Relaxed structures: Na4Mg2SeS3

The S and Se atoms of Na4Mg2SeS3 were arranged in different patterns on the sites that they share. All patterns used one cell of 20 atoms with 8 of these sites, and the atoms and the lattice relaxed.

Na4Mg2SeS3 (Fmm2), relaxed in r2SCAN (VASP):
{"group": "Fmm2", "cell": {"a": 8.864, "b": 8.873, "c": 12.875}, "sites": [["Mg", "8d", 0.2453, 0, 0.0027], ["Na", "8c", 0, 0.2376, 0.7482], ["Na", "8c", 0, 0.2498, 0.5014], ["S", "4a", 0, 0, 0.8988], ["S", "8b", 0.25, 0.25, 0.1051], ["Se", "4a", 0, 0, 0.3866]]}

Na4Mg2SeS3 (Pmm2), relaxed in r2SCAN (VASP):
{"group": "Pmm2", "cell": {"a": 4.433, "b": 8.874, "c": 6.436}, "sites": [["Mg", "1c", 0.5, 0, 0.4979], ["Mg", "1d", 0.5, 0.5, 0.4846], ["Na", "2g", 0, 0.2391, 0.0001], ["Na", "2g", 0, 0.2472, 0.4933], ["S", "1a", 0, 0, 0.7036], ["S", "2h", 0.5, 0.2466, 0.2861], ["Se", "1b", 0, 0.5, 0.7186]]}

Na4Mg2SeS3 (Pmm2), relaxed in PBEsol (VASP):
{"group": "Pmm2", "cell": {"a": 4.421, "b": 8.872, "c": 6.448}, "sites": [["Mg", "1c", 0.5, 0, 0.4969], ["Mg", "1d", 0.5, 0.5, 0.4842], ["Na", "2g", 0, 0.2381, 0.0001], ["Na", "2g", 0, 0.2477, 0.4942], ["S", "1a", 0, 0, 0.7036], ["S", "2h", 0.5, 0.2466, 0.2852], ["Se", "1b", 0, 0.5, 0.72]]}

Na4Mg2SeS3 (Amm2), relaxed in r2SCAN (VASP):
{"group": "Amm2", "cell": {"a": 4.444, "b": 8.858, "c": 12.901}, "sites": [["Mg", "4e", 0.5, 0.2451, 0.7416], ["Na", "2a", 0, 0, 0.2424], ["Na", "2a", 0, 0, 0.4899], ["Na", "2a", 0, 0, 0.7373], ["Na", "2a", 0, 0, 0.9833], ["S", "2b", 0.5, 0, 0.636], ["S", "4d", 0, 0.2485, 0.8437], ["Se", "2b", 0.5, 0, 0.1279]]}

Na4Mg2SeS3 (Amm2), relaxed in PBEsol (VASP):
{"group": "Amm2", "cell": {"a": 4.436, "b": 8.845, "c": 12.928}, "sites": [["Mg", "4e", 0.5, 0.2451, 0.7416], ["Na", "2a", 0, 0, 0.2422], ["Na", "2a", 0, 0, 0.49], ["Na", "2a", 0, 0, 0.7376], ["Na", "2a", 0, 0, 0.9832], ["S", "2b", 0.5, 0, 0.6357], ["S", "4d", 0, 0.2487, 0.8441], ["Se", "2b", 0.5, 0, 0.1273]]}

Na4Mg2SeS3 (P1), relaxed in PBEsol (VASP):
20
Lattice="-4.4294 6.4489 0.0004 4.4288 6.4485 -0.0022 0.0025 0.0012 -8.8598" pbc="T T T"
Na -0.11 3.276 -8.852
S -2.334 4.602 -8.845
S 2.107 4.59 -8.845
Na 4.318 6.434 -8.75
Na -0.118 9.696 -8.849
S -0.124 1.911 -6.658
S -0.103 8.338 -6.654
Mg 2.1 9.683 -6.691
Mg 2.102 3.223 -6.65
Na 4.193 6.471 -4.553
Na -0.112 3.245 -4.441
S 2.104 4.566 -4.446
Se -2.332 4.737 -4.444
Na 0.005 6.511 -4.42
Na -0.116 9.674 -4.441
Se -0.126 1.777 -2.206
Mg 2.141 3.264 -2.212
S -0.107 8.365 -2.205
Mg 2.057 9.723 -2.172
Na -0.118 6.474 -0.005
